Relaxed structures: monolayer Bi2Te3 on TiS2

The learned potential PET-MAD placed the sheet on the contact. DFT then relaxed the sheet and the contact's outer planes.

The sheet on a slab of the contact (Bi8S28Te12Ti14), relaxed in r2SCAN+rVV10:
62
Lattice="8.7441 0 0 -4.3721 7.5726 0 0 0 34.0482" pbc="T T F"
S 4.997 0.721 7.238
S -0.625 1.803 7.238
S 2.498 2.885 7.238
S 5.621 3.967 7.238
S 0 5.048 7.238
S 3.123 6.13 7.238
S -2.498 7.212 7.238
Ti 6.87 0.361 8.69
Ti 1.249 1.442 8.69
Ti 4.372 2.524 8.69
Ti -1.249 3.606 8.69
Ti 1.874 4.688 8.69
Ti 4.997 5.77 8.69
Ti -0.625 6.851 8.69
S 0 0 10.137
S 3.123 1.082 10.137
S 6.246 2.164 10.137
S 0.625 3.245 10.137
S 3.747 4.327 10.137
S -1.874 5.409 10.137
S 1.249 6.491 10.137
S 4.994 0.724 13.084
S -0.624 1.81 13.075
S 2.506 2.888 13.085
S 5.625 3.962 13.085
S 0.003 5.049 13.089
S 3.123 6.125 13.075
S -2.488 7.213 13.077
Ti 6.873 0.36 14.517
Ti 1.252 1.444 14.52
Ti 4.375 2.525 14.544
Ti -1.248 3.607 14.534
Ti 1.877 4.686 14.534
Ti 5.001 5.771 14.52
Ti -0.62 6.853 14.535
S 0.002 0.002 15.947
S 3.119 1.084 15.99
S 6.251 2.156 15.986
S 0.624 3.243 15.986
S 3.756 4.334 15.989
S -1.872 5.414 15.988
S 1.258 6.49 15.984
Te 2.215 3.703 19.294
Te 6.59 3.72 19.297
Te 0.037 7.496 19.297
Te 4.407 7.492 19.331
Bi 4.406 2.448 21.006
Bi 0.034 2.454 21.027
Bi -2.146 6.23 21.033
Bi 2.212 6.229 21.027
Te 2.219 1.192 23.078
Te 6.588 1.181 23.076
Te 0.034 4.97 23.085
Te 4.409 4.97 23.078
Bi 2.221 3.708 25.136
Bi 6.589 3.709 25.134
Bi 0.034 7.497 25.134
Bi 4.405 7.496 25.123
Te 0.034 2.445 26.847
Te -2.155 6.233 26.846
Te 2.221 6.236 26.847
Te 4.406 2.447 26.852

The sheet on a slab of the contact (Bi24S76Te36Ti38), relaxed in r2SCAN+rVV10:
174
Lattice="0 15.1453 0 -13.1162 -7.5726 0 0 0 33.4253" pbc="T T F"
S -9.895 -5.181 7.041
S -11.966 -2.391 7.041
S -8.514 -1.993 7.041
S -5.062 -1.594 7.041
S -10.585 0.797 7.041
S -7.133 1.196 7.041
S -3.682 1.594 7.041
S -0.23 1.993 7.041
S -12.656 3.587 7.041
S -9.204 3.986 7.041
S -5.753 4.384 7.041
S -2.301 4.783 7.041
S -11.275 6.776 7.041
S -7.824 7.174 7.041
S -4.372 7.573 7.041
S -0.92 7.971 7.041
S -6.443 10.363 7.041
S -2.991 10.761 7.041
S -1.611 13.95 7.041
Ti -11.505 -6.377 8.422
Ti -10.125 -3.188 8.422
Ti -6.673 -2.79 8.422
Ti -12.196 -0.399 8.422
Ti -8.744 0 8.422
Ti -5.293 0.399 8.422
Ti -1.841 0.797 8.422
Ti -10.815 2.79 8.422
Ti -7.364 3.188 8.422
Ti -3.912 3.587 8.422
Ti -0.46 3.986 8.422
Ti -12.886 5.58 8.422
Ti -9.434 5.978 8.422
Ti -5.983 6.377 8.422
Ti -2.531 6.775 8.422
Ti -8.054 9.167 8.422
Ti -4.602 9.565 8.422
Ti -1.151 9.964 8.422
Ti -3.221 12.754 8.422
S -11.735 -4.384 9.802
S -8.284 -3.986 9.802
S -10.355 -1.196 9.802
S -6.903 -0.797 9.802
S -3.452 -0.399 9.802
S 0 0 9.802
S -12.426 1.594 9.802
S -8.974 1.993 9.802
S -5.523 2.391 9.802
S -2.071 2.79 9.802
S -11.045 4.783 9.802
S -7.594 5.181 9.802
S -4.142 5.58 9.802
S -0.69 5.978 9.802
S -9.665 7.971 9.802
S -6.213 8.37 9.802
S -2.761 8.768 9.802
S -4.832 11.558 9.802
S -1.381 11.957 9.802
S -3.674 1.567 12.74
S -5.761 4.365 12.694
S -2.279 4.776 12.696
S -7.849 7.181 12.725
S -4.375 7.589 12.685
S -0.895 7.989 12.731
S -2.987 10.782 12.749
S -9.901 -5.171 12.783
S -11.941 -2.386 12.771
S -8.514 -1.99 12.807
S -5.067 -1.599 12.786
S -10.571 0.796 12.789
S -7.137 1.172 12.774
S -0.216 1.983 12.761
S -12.647 3.596 12.775
S -9.216 3.975 12.756
S -11.285 6.776 12.775
S -6.46 10.382 12.758
S -1.605 13.944 12.778
Ti -12.198 -0.397 14.149
Ti -1.836 0.804 14.138
Ti -7.357 3.181 14.115
Ti -3.903 3.593 14.065
Ti -0.454 3.993 14.115
Ti -9.427 5.97 14.127
Ti -5.979 6.37 14.052
Ti -2.534 6.78 14.056
Ti -8.052 9.16 14.136
Ti -4.609 9.565 14.097
Ti -1.157 9.964 14.127
Ti -11.502 -6.379 14.157
Ti -10.12 -3.191 14.184
Ti -6.671 -2.789 14.179
Ti -8.743 -0.002 14.19
Ti -5.286 0.402 14.153
Ti -10.815 2.787 14.158
Ti -12.883 5.579 14.16
Ti -3.22 12.755 14.154
S -4.141 5.585 15.421
S -11.754 -4.379 15.541
S -3.442 -0.387 15.539
S -0.001 0.008 15.547
S -12.443 1.596 15.532
S -8.956 2.011 15.543
S -5.5 2.419 15.487
S -2.081 2.816 15.483
S -11.032 4.783 15.542
S -7.562 5.184 15.472
S -0.722 5.987 15.482
S -9.65 7.957 15.528
S -6.198 8.341 15.467
S -2.777 8.747 15.466
S -4.826 11.532 15.53
S -1.387 11.946 15.54
S -8.28 -4.006 15.556
S -10.368 -1.189 15.565
S -6.888 -0.792 15.566
Te -10.715 -5.891 18.834
Te -12.885 -2.125 18.84
Te -8.531 -2.107 18.823
Te -4.162 -2.103 18.834
Te -10.718 1.668 18.832
Te -6.368 1.665 18.838
Te -1.977 1.658 18.843
Te -12.904 5.464 18.834
Te -8.55 5.471 18.846
Te -6.344 9.274 18.844
Te -1.955 9.254 18.847
Te -4.162 5.458 18.861
Bi -8.54 0.409 20.548
Bi -12.903 -7.164 20.558
Bi -10.709 -3.376 20.55
Bi -6.346 -3.359 20.551
Bi -12.893 0.41 20.557
Bi -4.167 0.408 20.557
Bi -10.726 4.201 20.557
Bi -6.361 4.196 20.562
Bi -1.967 4.188 20.562
Bi -8.537 7.997 20.559
Bi -4.155 7.997 20.564
Bi -1.968 11.78 20.558
Te -12.899 -4.636 22.614
Te -8.526 -4.633 22.625
Te -10.719 -0.853 22.628
Te -6.349 -0.843 22.627
Te -1.976 -0.843 22.608
Te -12.909 2.934 22.61
Te -8.537 2.935 22.617
Te -4.162 2.942 22.612
Te -10.715 6.722 22.608
Te -6.344 6.724 22.611
Te -1.975 6.721 22.612
Te -4.161 10.515 22.614
Bi -10.713 -5.895 24.669
Bi -12.903 -2.112 24.668
Bi -8.532 -2.11 24.671
Bi -4.164 -2.107 24.669
Bi -10.72 1.671 24.67
Bi -6.349 1.677 24.668
Bi -1.974 1.68 24.667
Bi -12.905 5.462 24.668
Bi -8.53 5.46 24.667
Bi -4.16 5.463 24.666
Bi -6.345 9.25 24.667
Bi -1.977 9.247 24.667
Te -12.905 -7.161 26.38
Te -10.72 -3.376 26.386
Te -6.342 -3.373 26.386
Te -12.907 0.412 26.384
Te -8.534 0.417 26.387
Te -4.159 0.416 26.383
Te -10.72 4.203 26.381
Te -6.347 4.204 26.384
Te -1.977 4.198 26.384
Te -8.53 7.986 26.383
Te -4.158 7.985 26.384
Te -1.972 11.773 26.38
